Relaxed crystal structures

Ba3YN3 (P63/mmc), relaxed in r2SCAN:
{"group": "P6_3/mmc", "cell": {"a": 8.653, "c": 5.899}, "sites": [["Ba", "6h", 0.8339, 0.6678, 0.25], ["Y", "2c", "1/3", "2/3", 0.25], ["N", "6h", 0.1845, 0.369, 0.25]]}

Ba3YN3 (Pnma), relaxed in r2SCAN:
{"group": "Pnma", "cell": {"a": 12.061, "b": 3.949, "c": 13.499}, "sites": [["Ba", "4c", 0.2727, 0.25, 0.3052], ["Ba", "4c", 0.5867, 0.25, 0.4173], ["Ba", "4c", 0.3645, 0.25, 1.0246], ["Y", "4c", 0.5226, 0.25, 0.7876], ["N", "4c", 0.5607, 0.25, 0.6213], ["N", "4c", 0.6964, 0.25, 0.8498], ["N", "4c", 0.0453, 0.25, 0.353]]}

Ba3YN3 (C2/m), relaxed in r2SCAN:
{"group": "C2/m", "cell": {"a": 7.575, "b": 12.2, "c": 7.183, "beta": 98.35}, "sites": [["Ba", "4g", 0, 0.2497, 0], ["Ba", "4h", 0, 0.1983, 0.5], ["Ba", "4i", 0.6404, 0, 0.354], ["Y", "4i", 0.1885, 0, 0.1418], ["N", "8j", 0.3337, 0.1513, 0.2699], ["N", "4i", 0.1007, 0, 0.8246]]}

Ba3YN3 (P21/c), relaxed in r2SCAN:
{"group": "P2_1/c", "cell": {"a": 7.096, "b": 12.477, "c": 7.557, "beta": 97.25}, "sites": [["Ba", "4e", -0.011, 0.2621, 0.124], ["Ba", "4e", 0.325, -0.0023, 0.642], ["Ba", "4e", 0.4477, 0.219, 0.9717], ["Y", "4e", 0.1617, 0.5057, 0.6693], ["N", "4e", 0.1366, 0.0746, 0.8914], ["N", "4e", 0.1938, 0.1261, 0.3806], ["N", "4e", 0.349, 0.6458, 0.7766]]}

Ba3YN3 (R3m), relaxed in r2SCAN:
{"group": "R3m", "cell": {"a": 3.757, "c": 42.041}, "sites": [["Ba", "3a", 0, 0, 0], ["N", "3a", "1/3", "2/3", 0.0321], ["Y", "3a", "2/3", "1/3", 0.0698], ["N", "3a", 0, 0, 0.0957], ["Ba", "3a", "1/3", "2/3", 0.1415], ["N", "3a", "2/3", "1/3", 0.1869], ["Ba", "3a", 0, 0, 0.2183]]}

Ba3YN3 (P-3), relaxed in r2SCAN:
{"group": "P-3", "cell": {"a": 6.992, "c": 34.295}, "sites": [["N", "1a", 0, 0, 0], ["N", "3e", 0.5, 0, 0], ["Y", "2d", "1/3", "2/3", 0.0396], ["Y", "6g", 0.3287, 0.1706, 0.0419], ["N", "2d", "2/3", "1/3", 0.0826], ["N", "6g", 0.1884, 0.3499, 0.0796], ["Ba", "6g", 0.4413, -0.0031, 0.1272], ["N", "2d", "1/3", "2/3", 0.3031], ["Ba", "6g", 0.6669, 1.0093, 0.2714], ["N", "2c", 0, 0, 0.3053], ["N", "2d", "2/3", "1/3", 0.3168], ["Ba", "6g", 0.3096, -0.0215, 0.3594], ["N", "2c", 0, 0, 0.417], ["N", "2d", "1/3", "2/3", 0.408], ["Ba", "6g", 0.644, 0.9582, 0.4558], ["N", "2d", "1/3", "2/3", 0.5194]]}

Ba3YN3 (P1), relaxed in r2SCAN:
{"group": "P1", "cell": {"a": 7.042, "b": 7.039, "c": 35.368, "alpha": 90.89, "beta": 91.6, "gamma": 119.94}, "sites": [["N", "1a", 0, 0, 0], ["N", "1a", 0.4998, 0.001, -0.0006], ["N", "1a", -0.0013, 0.5012, 0], ["N", "1a", 0.5015, 0.5025, 0], ["Y", "1a", 0.3525, 0.6785, 0.0409], ["Y", "1a", 0.3379, 0.1682, 0.0408], ["Y", "1a", 0.8414, 0.1824, 0.041], ["Y", "1a", 0.8428, 0.6759, 0.0385], ["Y", "1a", 0.6487, 0.3205, 0.9595], ["Y", "1a", 0.6596, 0.8352, 0.9595], ["Y", "1a", 0.1633, 0.8244, 0.9595], ["Y", "1a", 0.1577, 0.3272, 0.962], ["N", "1a", 0.7084, 0.3669, 0.0769], ["N", "1a", 0.1846, 0.3495, 0.0781], ["N", "1a", 0.6787, 0.8249, 0.0772], ["N", "1a", 0.1693, 0.8565, 0.0769], ["N", "1a", 0.2952, 0.6342, 0.9232], ["N", "1a", 0.8141, 0.652, 0.9199], ["N", "1a", 0.3162, 0.1725, 0.9233], ["N", "1a", 0.8336, 0.1518, 0.9233], ["Ba", "1a", -0.0303, 0.0268, 0.1238], ["Ba", "1a", 0.0976, 0.5961, 0.1238], ["Ba", "1a", 0.5343, 0.4637, 0.1239], ["Ba", "1a", 1.013, -0.0189, 0.8774], ["Ba", "1a", -0.0666, 0.4351, 0.8774], ["Ba", "1a", 0.4667, 0.5147, 0.8774], ["N", "1a", 0.0293, 0.8383, 0.2007], ["N", "1a", 0.8618, 0.6844, 0.1858], ["Ba", "1a", 0.6982, -0.1701, 0.247], ["Ba", "1a", 0.0182, 0.511, 0.2475], ["Ba", "1a", 0.3444, 0.1556, 0.2459], ["N", "1a", 0.3649, -0.1505, 0.2901], ["N", "1a", 0.0377, 0.1738, 0.2898], ["N", "1a", 0.714, 0.5271, 0.2912], ["Ba", "1a", 0.0466, -0.142, 0.3321], ["Ba", "1a", 0.3789, 0.5202, 0.3296], ["Ba", "1a", 0.7109, 0.1852, 0.3295], ["Ba", "1a", 0.3643, -0.1177, 0.4618], ["Ba", "1a", 0.0297, 0.2162, 0.4687], ["Ba", "1a", 0.6971, 0.5509, 0.4685], ["N", "1a", 0.054, -0.1093, 0.5042], ["N", "1a", 0.3747, 0.5768, 0.5043], ["N", "1a", 0.6873, 0.2043, 0.5043], ["Ba", "1a", 0.6884, -0.1007, 0.5505], ["Ba", "1a", 0.0806, 0.5976, 0.5504], ["Ba", "1a", 0.3844, 0.2037, 0.5504], ["N", "1a", 0.3923, -0.0902, 0.6037], ["Ba", "1a", 0.1022, -0.0823, 0.6533], ["Ba", "1a", 0.4065, 0.6172, 0.6534], ["Ba", "1a", 0.7064, 0.222, 0.6533], ["N", "1a", 0.7282, -0.074, 0.7009], ["N", "1a", 0.1018, 0.6167, 0.701], ["N", "1a", 0.4196, 0.2452, 0.7008], ["Ba", "1a", 0.4267, -0.0627, 0.7428], ["Ba", "1a", 0.0913, 0.2689, 0.7342], ["Ba", "1a", 0.758, 0.6022, 0.7355]]}

Ba3YN3 (C2/m), relaxed in r2SCAN:
{"group": "C2/m", "cell": {"a": 6.995, "b": 3.98, "c": 110.387, "beta": 92.89}, "sites": [["Y", "4i", 0.3433, 0, 0.0111], ["N", "4i", 0.6749, 0, 0.0112], ["Y", "4i", 0.6919, 0, 0.0332], ["N", "4i", 0.3607, 0, 0.0335], ["Y", "4i", 0.3787, 0, 0.0555], ["N", "4i", 0.7106, 0, 0.0562], ["Y", "4i", 0.727, 0, 0.0772], ["N", "4i", 0.3957, 0, 0.0775], ["Ba", "4i", 0.0583, 0, 0.1077], ["N", "4i", 0.7426, 0, 0.1191], ["Ba", "4i", 0.3936, 0, 0.1351], ["N", "4i", 0.1017, 0, 0.1502], ["N", "4i", 0.9665, 0, 0.1563], ["Ba", "4i", 0.6755, 0, 0.172], ["N", "4i", 0.328, 0, 0.1873], ["Ba", "4i", 0.0116, 0, 0.1994], ["Ba", "4i", 0.3654, 0, 0.2437], ["N", "4i", 0.0413, 0, 0.257], ["Ba", "4i", 0.7177, 0, 0.2707], ["Ba", "4i", 0.0678, 0, 0.3129], ["N", "4i", 0.7443, 0, 0.3264], ["Ba", "4i", 0.4207, 0, 0.3399], ["Ba", "4i", 0.7734, 0, 0.3823], ["N", "4i", 0.4498, 0, 0.3959], ["Ba", "4i", 0.1262, 0, 0.4094], ["Ba", "4i", 0.4742, 0, 0.4518], ["N", "4i", 0.1506, 0, 0.4653], ["Ba", "4i", 0.8269, 0, 0.4788]]}

Ba3YN3 (C2/m), relaxed in r2SCAN:
{"group": "C2/m", "cell": {"a": 6.995, "b": 3.998, "c": 138.212, "beta": 91.45}, "sites": [["Y", "4i", 0.3386, 0, 0.0088], ["N", "4i", 0.6707, 0, 0.0089], ["Y", "4i", 0.6791, 0, 0.0265], ["N", "4i", 0.3472, 0, 0.0268], ["Y", "4i", 0.3562, 0, 0.0441], ["N", "4i", 0.6886, 0, 0.0446], ["Y", "4i", 0.6968, 0, 0.0619], ["N", "4i", 0.3652, 0, 0.0626], ["Y", "4i", 0.3737, 0, 0.0792], ["N", "4i", 0.7064, 0, 0.08], ["Ba", "4i", 0.7138, 0, 0.1031], ["N", "4i", 0.3852, 0, 0.1134], ["Ba", "4i", 0.0563, 0, 0.1246], ["Ba", "4i", 0.3842, 0, 0.1581], ["N", "4i", 0.0555, 0, 0.1689], ["Ba", "4i", 0.7269, 0, 0.1796], ["Ba", "4i", 0.0656, 0, 0.2135], ["N", "4i", 0.7369, 0, 0.2243], ["Ba", "4i", 0.4083, 0, 0.235], ["Ba", "4i", 0.7466, 0, 0.2689], ["N", "4i", 0.418, 0, 0.2796], ["Ba", "4i", 0.0893, 0, 0.2904], ["Ba", "4i", 0.4297, 0, 0.3243], ["N", "4i", 0.101, 0, 0.335], ["Ba", "4i", 0.7724, 0, 0.3458], ["Ba", "4i", 0.1112, 0, 0.3795], ["N", "4i", 0.7824, 0, 0.3904], ["Ba", "4i", 0.4535, 0, 0.401], ["Ba", "4i", 0.7922, 0, 0.4363], ["N", "4i", 0.4709, 0, 0.4459], ["Ba", "4i", 0.1181, 0, 0.4581], ["N", "4i", 0.8207, 0, 0.4706], ["N", "4i", 0.679, 0, 0.4754], ["Ba", "4i", 0.3755, 0, 0.4865], ["N", "4i", 0.0729, 0, 0.4976]]}

Ba3YN3 (P21/m), relaxed in r2SCAN:
{"group": "P2_1/m", "cell": {"a": 11.599, "b": 3.755, "c": 8.056, "beta": 110.3}, "sites": [["Y", "2e", 0.1075, 0.25, 0.9376], ["N", "2e", 0.8868, 0.25, 0.8403], ["N", "2e", 0.1124, 0.75, 0.7418], ["N", "2e", 0.3412, 0.25, 0.0552], ["Ba", "2e", 0.3478, 0.75, 0.8336], ["Ba", "2e", 0.344, 0.75, 0.274], ["Ba", "2e", 0.8932, 0.75, 0.5843]]}

Ba3YN3 (C2/m), relaxed in r2SCAN:
{"group": "C2/m", "cell": {"a": 6.955, "b": 3.987, "c": 115.196, "beta": 90.69}, "sites": [["Y", "4i", 0.336, 0, 0.0107], ["N", "4i", 0.6685, 0, 0.0107], ["Y", "4i", 0.6725, 0, 0.032], ["N", "4i", 0.3401, 0, 0.0319], ["Y", "4i", 0.3445, 0, 0.0534], ["N", "4i", 0.6769, 0, 0.0535], ["Y", "4i", 0.6813, 0, 0.0745], ["N", "4i", 0.3486, 0, 0.0736], ["N", "4i", 0.5913, 0, 0.0971], ["N", "4i", 0.4748, 0, 0.104], ["Ba", "4i", 0.1735, 0, 0.1199], ["N", "4i", 0.8173, 0, 0.1339], ["Ba", "4i", 0.4938, 0, 0.1459], ["Ba", "4i", 0.8211, 0, 0.188], ["N", "4i", 0.4897, 0, 0.2008], ["Ba", "4i", 0.1585, 0, 0.2138], ["Ba", "4i", 0.4903, 0, 0.2543], ["N", "4i", 0.1591, 0, 0.2672], ["Ba", "4i", 0.8279, 0, 0.2802], ["Ba", "4i", 0.1611, 0, 0.3208], ["N", "4i", 0.8299, 0, 0.3338], ["Ba", "4i", 0.4987, 0, 0.3467], ["Ba", "4i", 0.8302, 0, 0.3873], ["N", "4i", 0.4989, 0, 0.4003], ["Ba", "4i", 0.1677, 0, 0.4132], ["Ba", "4i", 0.4978, 0, 0.4538], ["N", "4i", 0.1666, 0, 0.4668], ["Ba", "4i", 0.8353, 0, 0.4797]]}

Ba3YN3 (Cm), relaxed in r2SCAN:
{"group": "Cm", "cell": {"a": 6.997, "b": 3.993, "c": 151.904, "beta": 89.59}, "sites": [["Y", "2a", 0.333, 0, 0.0005], ["N", "2a", 0.0009, 0, 0.0004], ["Y", "2a", 0.999, 0, 0.0162], ["N", "2a", 0.3309, 0, 0.0158], ["Y", "2a", 0.3279, 0, 0.0324], ["N", "2a", 0.9961, 0, 0.0322], ["Y", "2a", 0.9939, 0, 0.0485], ["N", "2a", 0.3258, 0, 0.0483], ["Y", "2a", 0.323, 0, 0.0646], ["N", "2a", 0.9911, 0, 0.0645], ["Y", "2a", 0.989, 0, 0.0807], ["N", "2a", 0.3208, 0, 0.0807], ["Y", "2a", 0.318, 0, 0.0968], ["N", "2a", 0.9861, 0, 0.0969], ["Y", "2a", 0.984, 0, 0.1129], ["N", "2a", 0.3158, 0, 0.1132], ["Y", "2a", 0.3131, 0, 0.129], ["N", "2a", 0.9811, 0, 0.1293], ["Y", "2a", 0.9791, 0, 0.1452], ["N", "2a", 0.3109, 0, 0.1457], ["Y", "2a", 0.3083, 0, 0.1609], ["N", "2a", 0.9761, 0, 0.1612], ["Ba", "2a", 0.985, 0, 0.1835], ["N", "2a", 0.6577, 0, 0.1918], ["Ba", "2a", 0.2955, 0, 0.2033], ["N", "2a", 0.9895, 0, 0.2143], ["N", "2a", 0.8484, 0, 0.2187], ["Ba", "2a", 0.5426, 0, 0.2301], ["N", "2a", 0.1815, 0, 0.2412], ["Ba", "2a", 0.8543, 0, 0.2499], ["Ba", "2a", 0.1695, 0, 0.282], ["N", "2a", 0.8336, 0, 0.2917], ["Ba", "2a", 0.4978, 0, 0.3016], ["Ba", "2a", 0.8124, 0, 0.3323], ["N", "2a", 0.4768, 0, 0.3421], ["Ba", "2a", 0.1411, 0, 0.3519], ["Ba", "2a", 0.4596, 0, 0.3827], ["N", "2a", 0.1239, 0, 0.3925], ["Ba", "2a", 0.7883, 0, 0.4023], ["Ba", "2a", 0.1058, 0, 0.433], ["N", "2a", 0.7701, 0, 0.4428], ["Ba", "2a", 0.4345, 0, 0.4526], ["Ba", "2a", 0.7516, 0, 0.4834], ["N", "2a", 0.4159, 0, 0.4932], ["Ba", "2a", 0.0803, 0, 0.503], ["Ba", "2a", 0.3969, 0, 0.5338], ["N", "2a", 0.0613, 0, 0.5436], ["Ba", "2a", 0.7256, 0, 0.5534], ["Ba", "2a", 0.0423, 0, 0.5842], ["N", "2a", 0.7066, 0, 0.594], ["Ba", "2a", 0.371, 0, 0.6038], ["Ba", "2a", 0.6871, 0, 0.6346], ["N", "2a", 0.3515, 0, 0.6444], ["Ba", "2a", 1.0158, 0, 0.6541], ["Ba", "2a", 0.332, 0, 0.6849], ["N", "2a", 0.9964, 0, 0.6947], ["Ba", "2a", 0.6607, 0, 0.7045], ["Ba", "2a", 0.977, 0, 0.7353], ["N", "2a", 0.6413, 0, 0.7451], ["Ba", "2a", 0.3057, 0, 0.7549], ["Ba", "2a", 0.6226, 0, 0.7857], ["N", "2a", 0.287, 0, 0.7955], ["Ba", "2a", 0.9513, 0, 0.8053], ["Ba", "2a", 0.264, 0, 0.8359], ["N", "2a", 0.9281, 0, 0.8459], ["Ba", "2a", 0.5922, 0, 0.8555], ["Ba", "2a", 0.905, 0, 0.8876], ["N", "2a", 0.5775, 0, 0.8963], ["Ba", "2a", 0.2169, 0, 0.9075], ["N", "2a", 0.9117, 0, 0.9188], ["N", "2a", 0.7669, 0, 0.9232], ["Ba", "2a", 0.4567, 0, 0.9333], ["N", "2a", 0.1465, 0, 0.9434], ["N", "2a", 0.0001, 0, 0.9477], ["Ba", "2a", 0.6948, 0, 0.9586], ["N", "2a", 0.3334, 0, 0.9702], ["Ba", "2a", 0.0044, 0, 0.9784]]}

Ba3N2 (C2/m), relaxed in r2SCAN:
{"group": "C2/m", "cell": {"a": 7.024, "b": 3.979, "c": 45.851, "beta": 92.3}, "sites": [["N", "4i", 0.9333, 0, 0.0075], ["Ba", "4i", 0.6406, 0, 0.0454], ["N", "4i", 0.2892, 0, 0.0821], ["Ba", "4i", 0.9712, 0, 0.1111], ["Ba", "4i", 0.3075, 0, 0.2176], ["N", "4i", 0.9805, 0, 0.2496], ["Ba", "4i", 0.6545, 0, 0.2826], ["Ba", "4i", 0.9809, 0, 0.384], ["N", "4i", 0.655, 0, 0.4165], ["Ba", "4i", 0.3286, 0, 0.4489]]}

Ba3YN3 (P21/c), relaxed in r2SCAN+rVV10:
{"group": "P2_1/c", "cell": {"a": 7.056, "b": 12.37, "c": 7.528, "beta": 97.26}, "sites": [["Ba", "4e", 0.9902, 0.2614, 0.1207], ["Ba", "4e", 0.3256, 0.9946, 0.6427], ["Ba", "4e", 0.4487, 0.2185, 0.9721], ["Y", "4e", 0.1617, 0.5065, 0.6699], ["N", "4e", 0.139, 0.0738, 0.8915], ["N", "4e", 0.1949, 0.1251, 0.3827], ["N", "4e", 0.3459, 0.6485, 0.7764]]}

Ba3YN3 (Cmc21), relaxed in r2SCAN:
{"group": "Cmc2_1", "cell": {"a": 12.346, "b": 7.28, "c": 7.218}, "sites": [["Ba", "4a", 0, 0.1427, 0], ["Ba", "8b", 0.2287, 0.4384, 0.194], ["Y", "4a", 0, 0.3266, 0.4739], ["N", "4a", 0, 0.4322, 0.7723], ["N", "8b", 0.1454, 0.1482, 0.3967]]}

Ba3YN3 (Cmc21), relaxed in r2SCAN+rVV10:
{"group": "Cmc2_1", "cell": {"a": 12.287, "b": 7.248, "c": 7.164}, "sites": [["Ba", "4a", 0, 0.1414, 0], ["Ba", "8b", 0.2277, 0.4392, 0.1876], ["Y", "4a", 0, 0.3264, 0.4716], ["N", "4a", 0, 0.4302, 0.7718], ["N", "8b", 0.1455, 0.1488, 0.391]]}
